Relaxed structures from a DFT study of a vacancy of Si in Si3N4 (P63/m)

They can include metastable forms and reference structures, such as a clean host or a free molecule. Learned potentials proposed many of the starting structures, and made any amorphous part.

A periodic cell (N192Si143, net moment 2 μB), relaxed in r2SCAN:
335
Lattice="7.6054 -13.173 5.8123 -7.6054 -13.173 -5.8123 15.2108 0 -5.8123" pbc="T T T"
N 10.375 -17.542 -9.451
N 9.974 -13.342 -9.452
N 6.595 -11.005 -9.458
Si 7.816 -15.842 -9.448
N 6.218 -15.173 -9.44
N 2.388 -13.401 -9.445
Si 5.195 -12.037 -9.442
Si 9.811 -11.616 -9.447
N 10.04 -8.543 -9.445
Si 11.188 -17.053 -8
N 3.794 -15.387 -7.986
N 8.615 -15.329 -7.994
N 11.396 -15.336 -8.002
Si 5.387 -14.712 -7.988
Si 2.414 -14.346 -7.991
Si 10.013 -14.3 -8
N 5.224 -12.985 -7.988
N 8.986 -11.179 -7.988
Si 7.392 -10.503 -7.999
N 7.604 -8.787 -8.004
Si 9.195 -8.107 -7.991
N 10.135 -21.715 -6.561
Si 13.61 -18.202 -6.554
N -5.272 -13.284 -6.563
N 14.069 -24.174 -6.517
Si 11.697 -22.506 -6.538
N 6.241 -19.96 -6.545
Si 8.999 -18.597 -6.543
Si 6.022 -18.241 -6.539
N 2.772 -17.607 -6.533
N 7.613 -17.56 -6.539
N 10.382 -17.552 -6.545
Si 0.189 -15.846 -6.539
Si 7.816 -15.842 -6.539
N 6.22 -15.164 -6.535
N -1.39 -15.127 -6.541
N 13.828 -15.142 -6.543
N 2.396 -13.397 -6.538
N 9.991 -13.359 -6.54
Si -2.41 -11.999 -6.536
Si 5.192 -12.036 -6.535
Si 12.793 -12.001 -6.539
Si 2.217 -11.672 -6.536
Si 9.82 -11.633 -6.538
N -1.002 -10.986 -6.537
N 3.808 -11 -6.53
N 6.592 -11.01 -6.539
N 11.413 -10.961 -6.537
N 14.193 -10.978 -6.54
Si 4.024 -9.286 -6.528
Si 11.627 -9.244 -6.535
N 2.452 -8.556 -6.535
N 10.037 -8.546 -6.536
N 6.175 -6.796 -6.525
N 13.832 -6.792 -6.534
Si 8.964 -5.44 -6.536
Si 13.623 -5.071 -6.536
N 10.379 -4.439 -6.537
N 13.814 -1.999 -6.539
N 13.676 -19.884 -6.386
N 15.214 -21.936 -5.18
Si 14.968 -23.665 -5.132
N 7.669 -21.951 -5.103
N 12.456 -21.984 -5.063
Si 9.267 -21.277 -5.101
Si 6.287 -20.909 -5.097
Si 13.822 -20.917 -5.06
N 9.051 -19.551 -5.092
N 5.175 -17.809 -5.084
N 12.765 -17.768 -5.087
Si 3.58 -17.122 -5.075
Si 11.181 -17.058 -5.088
N 1.008 -15.353 -5.089
N 3.792 -15.4 -5.074
N -3.833 -15.312 -5.104
N 8.619 -15.334 -5.085
N 11.402 -15.345 -5.089
Si -2.225 -14.671 -5.089
Si 5.385 -14.717 -5.082
Si 12.996 -14.678 -5.088
Si -5.217 -14.265 -5.107
Si 2.419 -14.346 -5.085
Si 10.018 -14.307 -5.086
N 5.215 -12.989 -5.083
N 12.823 -12.953 -5.087
N -2.391 -12.947 -5.085
N 1.382 -11.217 -5.083
N 8.987 -11.186 -5.084
Si -0.194 -10.495 -5.082
Si 7.394 -10.501 -5.084
Si 15.007 -10.49 -5.087
N 0.032 -8.781 -5.082
N 4.832 -8.788 -5.078
N 7.603 -8.783 -5.082
N 15.253 -8.777 -5.068
N 12.447 -8.748 -5.086
Si 1.619 -8.101 -5.082
Si 9.195 -8.105 -5.082
Si 6.217 -7.746 -5.079
Si 13.863 -7.74 -5.082
N 8.991 -6.384 -5.082
N 12.779 -4.632 -5.083
Si 11.187 -3.94 -5.084
N 11.391 -2.226 -5.084
Si 12.984 -1.56 -5.078
N 2.547 -21.644 -3.67
N -1.398 -19.897 -3.726
Si 9.82 -24.849 -3.632
N 11.413 -24.177 -3.622
N 6.598 -24.15 -3.63
Si 11.638 -22.464 -3.619
Si 4.092 -22.411 -3.65
N 10.07 -21.728 -3.632
N 6.242 -19.967 -3.637
N 13.776 -19.984 -3.59
Si 1.34 -18.648 -3.62
Si 8.999 -18.603 -3.635
Si 16.565 -18.615 -3.631
Si 13.599 -18.262 -3.634
Si -1.603 -18.198 -3.648
Si 6.025 -18.246 -3.634
N 2.772 -17.65 -3.619
N 0.001 -17.559 -3.622
N 7.614 -17.564 -3.634
N 10.382 -17.559 -3.633
N 15.187 -17.575 -3.642
N 17.983 -17.619 -3.635
Si 15.401 -15.86 -3.637
Si 0.202 -15.842 -3.635
Si 7.818 -15.845 -3.631
N 6.223 -15.165 -3.632
N -1.386 -15.137 -3.639
N 13.826 -15.136 -3.634
N 2.4 -13.395 -3.633
N 9.995 -13.361 -3.629
N 17.584 -13.416 -3.635
Si -2.418 -11.999 -3.632
Si 5.191 -12.036 -3.631
Si 12.794 -12.002 -3.633
Si 2.216 -11.67 -3.631
Si 17.389 -11.692 -3.637
Si 9.821 -11.635 -3.631
N -3.8 -10.957 -3.632
N -1.009 -10.988 -3.631
N 3.808 -10.997 -3.629
N 6.591 -11.009 -3.628
N 11.414 -10.961 -3.632
N 14.192 -10.977 -3.633
Si 4.021 -9.281 -3.628
Si -3.578 -9.243 -3.628
Si 11.633 -9.244 -3.633
N 2.445 -8.558 -3.625
N 10.043 -8.543 -3.63
N 17.731 -8.545 -3.608
N -1.375 -6.788 -3.625
N 6.175 -6.789 -3.638
N 13.835 -6.789 -3.633
Si 1.388 -5.423 -3.63
Si 8.964 -5.434 -3.63
Si 16.603 -5.422 -3.632
Si 5.988 -5.062 -3.633
Si 13.626 -5.068 -3.631
N 2.769 -4.375 -3.633
N 7.584 -4.392 -3.629
N 10.38 -4.431 -3.628
N 15.217 -4.387 -3.635
Si 7.795 -2.677 -3.629
N 6.214 -1.959 -3.63
N 8.99 -24.391 -2.177
Si 7.416 -23.667 -2.178
N 0.622 -22.774 -2.187
N 7.645 -21.954 -2.182
N 12.442 -21.973 -2.162
N 4.881 -21.934 -2.179
Si 1.702 -21.385 -2.183
Si 9.232 -21.275 -2.181
Si 6.274 -20.908 -2.179
Si 13.82 -20.926 -2.156
N 1.284 -19.675 -2.178
N 16.593 -19.56 -2.176
N 9.041 -19.549 -2.179
N 5.182 -17.809 -2.18
N 12.767 -17.788 -2.181
N -2.439 -17.749 -2.196
Si 3.587 -17.123 -2.179
Si 11.192 -17.065 -2.18
Si 18.791 -17.119 -2.181
N 3.793 -15.401 -2.18
N 16.209 -15.374 -2.181
N 18.991 -15.404 -2.183
N 1.011 -15.346 -2.185
N 8.618 -15.332 -2.176
N 11.401 -15.347 -2.174
Si -2.218 -14.678 -2.184
Si 5.386 -14.717 -2.18
Si 12.994 -14.677 -2.179
Si 17.614 -14.362 -2.181
Si 2.424 -14.343 -2.181
Si 10.018 -14.306 -2.172
N -2.39 -12.951 -2.18
N 5.217 -12.988 -2.18
N 12.821 -12.951 -2.179
N 1.381 -11.216 -2.178
N 8.986 -11.18 -2.181
N 16.566 -11.236 -2.18
Si -0.198 -10.496 -2.178
Si 7.393 -10.5 -2.17
Si 15.007 -10.49 -2.179
N 0.019 -8.781 -2.173
N 4.835 -8.787 -2.182
N 7.606 -8.782 -2.165
N 15.258 -8.777 -2.178
N -2.775 -8.743 -2.174
N 12.454 -8.747 -2.186
Si 1.611 -8.102 -2.172
Si 9.199 -8.101 -2.177
Si 16.859 -8.102 -2.177
Si -1.36 -7.739 -2.174
Si 6.219 -7.743 -2.191
Si 13.87 -7.738 -2.182
N 1.43 -6.375 -2.177
N 8.989 -6.381 -2.178
N 16.647 -6.376 -2.182
N 5.152 -4.596 -2.183
N 12.78 -4.631 -2.177
Si 3.573 -3.871 -2.181
Si 11.191 -3.932 -2.175
N 8.61 -2.184 -2.178
N 3.774 -2.146 -2.179
Si 5.379 -1.495 -2.18
N 0.001 -17.565 -0.757
N 6.174 -6.794 -0.758
Si 2.202 -24.705 -0.725
N 3.831 -24.119 -0.71
Si 4.086 -22.412 -0.712
N 2.541 -21.65 -0.695
N 6.235 -19.965 -0.722
Si 1.342 -18.653 -0.736
Si 8.999 -18.598 -0.725
Si 6.025 -18.244 -0.725
Si 13.596 -18.243 -0.724
N 2.772 -17.653 -0.742
N 7.614 -17.561 -0.722
N 10.381 -17.553 -0.725
N 15.189 -17.572 -0.725
Si 15.4 -15.857 -0.724
Si 0.204 -15.85 -0.737
Si 7.819 -15.843 -0.722
N 6.219 -15.176 -0.73
N 13.821 -15.137 -0.723
N 2.396 -13.397 -0.726
N 17.582 -13.415 -0.728
N 9.983 -13.347 -0.72
Si 20.332 -12.086 -0.703
Si 5.192 -12.036 -0.727
Si 12.793 -11.999 -0.726
Si 2.215 -11.669 -0.724
Si 17.391 -11.692 -0.723
Si 9.814 -11.619 -0.725
N 3.81 -10.991 -0.725
N 6.593 -11.006 -0.714
N 11.412 -10.956 -0.727
N 14.194 -10.977 -0.725
N 18.969 -11.036 -0.689
Si 4.03 -9.274 -0.726
Si 11.646 -9.242 -0.732
N 2.452 -8.557 -0.721
N 10.055 -8.535 -0.728
Si 1.388 -5.425 -0.724
Si 8.955 -5.43 -0.728
Si 5.983 -5.068 -0.73
N 0.002 -4.388 -0.724
N 2.764 -4.371 -0.731
N 7.578 -4.388 -0.723
Si 0.203 -2.668 -0.73
N 1.368 -24.31 0.729
Si 1.611 -21.273 0.718
Si 6.266 -20.908 0.737
N 1.372 -19.562 0.733
N 9.038 -19.548 0.73
N 5.174 -17.81 0.726
N 12.762 -17.771 0.726
Si 3.575 -17.133 0.718
Si 11.182 -17.048 0.729
N 1.005 -15.369 0.722
N 3.781 -15.414 0.715
N 16.211 -15.365 0.729
N 8.611 -15.317 0.734
N 11.384 -15.324 0.744
Si 5.375 -14.74 0.718
Si 12.988 -14.673 0.729
Si 2.412 -14.357 0.722
Si 17.618 -14.355 0.729
Si 10 -14.272 0.747
N 5.193 -13.019 0.705
N 20.41 -13.014 0.747
N 12.822 -12.949 0.726
N 1.36 -11.227 0.72
N 16.576 -11.229 0.733
N 8.974 -11.142 0.722
Si 15.014 -10.489 0.727
N 4.848 -8.777 0.726
N 12.496 -8.761 0.704
Si 1.645 -8.104 0.746
Si 9.221 -8.1 0.729
Si 6.233 -7.729 0.713
N 1.441 -6.377 0.731
N 8.964 -6.386 0.721
N 5.148 -4.566 0.714
Si 3.566 -3.859 0.718
N 1.003 -2.144 0.719
N 4.873 -21.931 0.75
Si 7.366 -10.492 0.767
N 7.617 -8.767 0.795
N 3.756 -11.036 2.141
Si 6.019 -18.241 2.182
N 7.608 -17.558 2.182
Si 7.808 -15.839 2.183
N 6.207 -15.173 2.178
N 9.944 -13.287 2.202
Si 5.12 -12.087 2.154
Si 12.801 -11.998 2.177
Si 9.809 -11.535 2.176
N 6.46 -10.999 2.15
N 11.436 -10.945 2.16
Si 4.086 -9.333 2.19
N 5.173 -17.808 3.635
N 8.609 -15.32 3.633
Si 5.37 -14.728 3.632
Si 9.995 -14.268 3.633
N 5.165 -13.009 3.632
N 12.819 -12.943 3.632
N 9.033 -10.885 3.63
Si 6.575 -10.083 3.629
N 5.067 -9.126 3.635

A periodic cell (N192Si143, charge -1, net moment 1 μB), relaxed in r2SCAN:
335
Lattice="7.6054 -13.173 5.8123 -7.6054 -13.173 -5.8123 15.2108 0 -5.8123" pbc="T T T"
N 10.38 -17.535 -9.452
N 9.969 -13.338 -9.453
N 6.594 -11.006 -9.459
Si 7.819 -15.842 -9.449
N 6.219 -15.175 -9.441
N 2.387 -13.403 -9.446
Si 5.195 -12.038 -9.443
Si 9.809 -11.613 -9.449
N 10.036 -8.544 -9.446
Si 11.202 -17.05 -8.001
N 3.796 -15.385 -7.99
N 8.613 -15.325 -7.994
N 11.394 -15.328 -8
Si 5.388 -14.712 -7.989
Si 2.413 -14.348 -7.991
Si 10.013 -14.297 -8.001
N 5.227 -12.985 -7.988
N 8.985 -11.176 -7.988
Si 7.39 -10.502 -8.001
N 7.602 -8.785 -8.005
Si 9.193 -8.106 -7.993
N 10.133 -21.718 -6.56
Si 13.603 -18.199 -6.571
N -5.274 -13.282 -6.564
N 14.07 -24.18 -6.518
Si 11.697 -22.512 -6.539
N 6.24 -19.96 -6.545
Si 9.004 -18.594 -6.545
Si 6.021 -18.24 -6.538
N 2.774 -17.6 -6.539
N 7.613 -17.561 -6.538
N 10.382 -17.547 -6.545
Si 0.19 -15.851 -6.537
Si 7.817 -15.843 -6.54
N 6.22 -15.166 -6.536
N -1.384 -15.117 -6.543
N 13.833 -15.13 -6.542
N 2.398 -13.397 -6.539
N 9.987 -13.356 -6.54
Si -2.413 -11.999 -6.536
Si 5.192 -12.037 -6.535
Si 12.792 -12 -6.54
Si 2.216 -11.674 -6.536
Si 9.819 -11.631 -6.538
N -1.003 -10.986 -6.538
N 3.807 -11 -6.53
N 6.592 -11.009 -6.54
N 11.412 -10.958 -6.536
N 14.192 -10.975 -6.539
Si 4.024 -9.286 -6.526
Si 11.627 -9.241 -6.536
N 2.451 -8.556 -6.534
N 10.036 -8.545 -6.537
N 6.173 -6.798 -6.524
N 13.833 -6.792 -6.535
Si 8.965 -5.441 -6.537
Si 13.627 -5.071 -6.537
N 10.381 -4.441 -6.538
N 13.814 -2.001 -6.54
N 13.628 -19.871 -6.378
N 15.207 -21.935 -5.182
Si 14.965 -23.662 -5.135
N 7.667 -21.95 -5.102
N 12.456 -22.001 -5.059
Si 9.267 -21.277 -5.102
Si 6.283 -20.91 -5.097
Si 13.81 -20.916 -5.074
N 9.052 -19.551 -5.093
N 5.172 -17.809 -5.084
N 12.773 -17.755 -5.086
Si 3.569 -17.126 -5.071
Si 11.186 -17.058 -5.09
N 3.79 -15.402 -5.075
N -3.834 -15.305 -5.105
N 1.006 -15.35 -5.089
N 8.619 -15.333 -5.085
N 11.402 -15.343 -5.087
Si -2.222 -14.672 -5.088
Si 5.381 -14.72 -5.083
Si 12.998 -14.677 -5.09
Si -5.215 -14.263 -5.107
Si 2.416 -14.35 -5.085
Si 10.019 -14.307 -5.087
N 5.216 -12.991 -5.085
N 12.821 -12.95 -5.086
N -2.395 -12.944 -5.086
N 1.381 -11.217 -5.084
N 8.986 -11.184 -5.084
Si -0.195 -10.495 -5.083
Si 7.392 -10.5 -5.083
Si 15.009 -10.489 -5.087
N 0.032 -8.781 -5.083
N 4.831 -8.788 -5.077
N 7.602 -8.783 -5.085
N 15.256 -8.776 -5.068
N 12.447 -8.746 -5.086
Si 1.62 -8.102 -5.08
Si 9.194 -8.105 -5.082
Si 6.216 -7.745 -5.073
Si 13.866 -7.74 -5.082
N 8.992 -6.384 -5.083
N 12.782 -4.632 -5.084
Si 11.189 -3.942 -5.084
N 11.392 -2.227 -5.086
Si 12.985 -1.561 -5.079
Si 4.082 -22.408 -3.652
N 2.539 -21.654 -3.673
N -1.398 -19.896 -3.706
Si 9.818 -24.851 -3.632
N 6.596 -24.15 -3.631
N 11.41 -24.182 -3.617
Si 11.638 -22.47 -3.619
N 10.069 -21.73 -3.631
N 6.242 -19.967 -3.638
N 13.769 -19.983 -3.597
Si 1.299 -18.657 -3.626
Si 9 -18.602 -3.637
Si 16.567 -18.616 -3.634
Si -1.612 -18.277 -3.645
Si 13.6 -18.26 -3.639
Si 6.021 -18.246 -3.635
N 2.757 -17.649 -3.62
N 7.613 -17.565 -3.634
N 10.383 -17.558 -3.634
N 15.189 -17.575 -3.637
N 17.986 -17.619 -3.634
N -0.014 -17.547 -3.621
Si 0.196 -15.851 -3.635
Si 15.402 -15.862 -3.638
Si 7.817 -15.846 -3.632
N 6.222 -15.168 -3.633
N -1.379 -15.111 -3.638
N 13.828 -15.133 -3.634
N 2.402 -13.395 -3.634
N 9.994 -13.36 -3.63
N 17.582 -13.417 -3.634
Si -2.421 -11.999 -3.633
Si 5.19 -12.038 -3.632
Si 12.793 -12.001 -3.633
Si 2.217 -11.672 -3.631
Si 17.392 -11.691 -3.637
Si 9.82 -11.633 -3.63
N -3.802 -10.955 -3.632
N -1.011 -10.986 -3.631
N 3.807 -10.998 -3.633
N 6.59 -11.011 -3.631
N 11.414 -10.96 -3.633
N 14.191 -10.975 -3.634
Si 4.024 -9.282 -3.623
Si -3.581 -9.241 -3.629
Si 11.632 -9.242 -3.633
N 2.446 -8.559 -3.625
N 10.042 -8.545 -3.633
N 17.731 -8.548 -3.608
N -1.374 -6.788 -3.626
N 6.173 -6.792 -3.63
N 13.836 -6.789 -3.633
Si 1.392 -5.423 -3.627
Si 8.966 -5.435 -3.629
Si 16.615 -5.419 -3.633
Si 5.989 -5.065 -3.625
Si 13.63 -5.067 -3.631
N 2.772 -4.375 -3.631
N 7.585 -4.394 -3.633
N 10.382 -4.431 -3.629
N 15.221 -4.388 -3.636
Si 7.795 -2.679 -3.628
N 6.217 -1.956 -3.631
N 8.988 -24.393 -2.177
Si 7.414 -23.668 -2.178
N 0.62 -22.774 -2.182
N 7.644 -21.954 -2.181
N 12.44 -21.975 -2.162
N 4.878 -21.933 -2.181
Si 1.697 -21.377 -2.187
Si 9.231 -21.276 -2.181
Si 6.27 -20.909 -2.181
Si 13.817 -20.925 -2.16
N 1.316 -19.67 -2.171
N 16.594 -19.559 -2.177
N 9.042 -19.549 -2.179
N 5.178 -17.809 -2.182
N 12.769 -17.788 -2.181
N -2.429 -17.712 -2.194
Si 3.574 -17.127 -2.186
Si 11.194 -17.066 -2.18
Si 18.792 -17.119 -2.182
N 3.791 -15.403 -2.18
N 16.209 -15.375 -2.181
N 18.992 -15.405 -2.182
N 1.009 -15.342 -2.184
N 8.618 -15.333 -2.177
N 11.401 -15.347 -2.174
Si -2.216 -14.677 -2.186
Si 5.382 -14.721 -2.182
Si 12.995 -14.677 -2.18
Si 17.614 -14.363 -2.182
Si 2.419 -14.346 -2.181
Si 10.019 -14.306 -2.172
N 5.216 -12.993 -2.183
N 12.821 -12.95 -2.179
N -2.395 -12.947 -2.179
N 1.378 -11.219 -2.179
N 8.984 -11.181 -2.183
N 16.564 -11.239 -2.179
Si -0.198 -10.496 -2.179
Si 7.389 -10.497 -2.17
Si 15.007 -10.489 -2.179
N 0.021 -8.781 -2.173
N 4.836 -8.794 -2.181
N 7.604 -8.781 -2.172
N 15.259 -8.776 -2.178
N -2.776 -8.741 -2.175
N 12.454 -8.747 -2.186
Si 1.615 -8.104 -2.168
Si 9.196 -8.104 -2.176
Si 16.863 -8.101 -2.179
Si -1.359 -7.739 -2.175
Si 6.214 -7.739 -2.167
Si 13.87 -7.738 -2.182
N 1.433 -6.376 -2.175
N 8.996 -6.382 -2.181
N 16.649 -6.374 -2.182
N 5.159 -4.592 -2.181
N 12.783 -4.629 -2.179
Si 3.582 -3.872 -2.177
Si 11.192 -3.931 -2.175
N 8.611 -2.184 -2.179
N 3.777 -2.145 -2.181
Si 5.382 -1.495 -2.178
N 0.001 -17.566 -0.75
Si 2.199 -24.702 -0.727
N 3.83 -24.118 -0.711
Si 4.08 -22.41 -0.714
N 2.536 -21.657 -0.694
N 6.235 -19.965 -0.724
Si 1.343 -18.654 -0.741
Si 8.999 -18.598 -0.724
Si 6.022 -18.243 -0.728
Si 13.596 -18.244 -0.723
N 2.771 -17.648 -0.738
N 7.614 -17.562 -0.723
N 10.383 -17.553 -0.725
N 15.19 -17.572 -0.725
Si 0.204 -15.854 -0.74
Si 15.4 -15.858 -0.725
Si 7.818 -15.843 -0.723
N 6.218 -15.178 -0.731
N 13.822 -15.136 -0.724
N 2.395 -13.4 -0.725
N 17.579 -13.418 -0.728
N 9.984 -13.347 -0.721
Si 20.333 -12.087 -0.705
Si 5.19 -12.039 -0.73
Si 12.79 -11.998 -0.727
Si 2.216 -11.673 -0.725
Si 17.389 -11.695 -0.723
Si 9.809 -11.618 -0.724
N 3.806 -11.002 -0.734
N 6.592 -11.014 -0.72
N 11.41 -10.957 -0.729
N 14.193 -10.977 -0.726
N 18.965 -11.043 -0.684
Si 4.041 -9.283 -0.717
Si 11.639 -9.24 -0.732
N 2.455 -8.562 -0.72
N 10.05 -8.543 -0.731
N 6.162 -6.795 -0.741
Si 1.396 -5.423 -0.722
Si 8.961 -5.434 -0.725
Si 5.986 -5.072 -0.712
N 0.005 -4.389 -0.725
N 2.767 -4.366 -0.729
N 7.585 -4.39 -0.73
Si 0.205 -2.668 -0.73
N 1.366 -24.308 0.728
N 4.871 -21.93 0.749
Si 1.605 -21.273 0.714
Si 6.264 -20.908 0.735
N 1.378 -19.561 0.733
N 9.039 -19.548 0.73
N 5.175 -17.81 0.725
N 12.764 -17.773 0.728
Si 3.574 -17.131 0.716
Si 11.185 -17.049 0.731
N 1.005 -15.37 0.722
N 3.782 -15.413 0.717
N 16.212 -15.367 0.729
N 8.611 -15.318 0.733
N 11.385 -15.324 0.743
Si 5.374 -14.738 0.717
Si 12.989 -14.673 0.729
Si 2.41 -14.358 0.722
Si 17.618 -14.357 0.728
Si 10.001 -14.271 0.747
N 5.193 -13.02 0.705
N 20.41 -13.016 0.748
N 12.822 -12.948 0.726
N 1.359 -11.231 0.72
N 16.573 -11.232 0.734
N 8.968 -11.149 0.72
Si 15.012 -10.489 0.727
N 4.859 -8.812 0.72
N 12.494 -8.762 0.703
Si 1.652 -8.104 0.747
Si 9.204 -8.1 0.727
N 1.444 -6.377 0.731
N 9.006 -6.385 0.711
N 5.166 -4.528 0.71
Si 3.587 -3.86 0.719
N 1.002 -2.139 0.718
Si 7.36 -10.476 0.761
N 7.61 -8.77 0.781
Si 6.218 -7.691 0.793
N 3.756 -11.036 2.144
N 6.466 -11.005 2.15
Si 6.021 -18.241 2.181
N 7.611 -17.558 2.181
Si 7.81 -15.839 2.183
N 6.208 -15.174 2.178
N 9.945 -13.287 2.201
Si 5.121 -12.084 2.153
Si 12.797 -11.996 2.177
Si 9.803 -11.532 2.173
N 11.433 -10.945 2.158
Si 4.096 -9.326 2.182
N 5.175 -17.809 3.634
N 8.61 -15.318 3.632
Si 5.37 -14.727 3.631
Si 9.998 -14.267 3.632
N 5.163 -13.011 3.631
N 12.817 -12.941 3.631
N 9.031 -10.885 3.63
Si 6.574 -10.083 3.625
N 5.065 -9.141 3.641
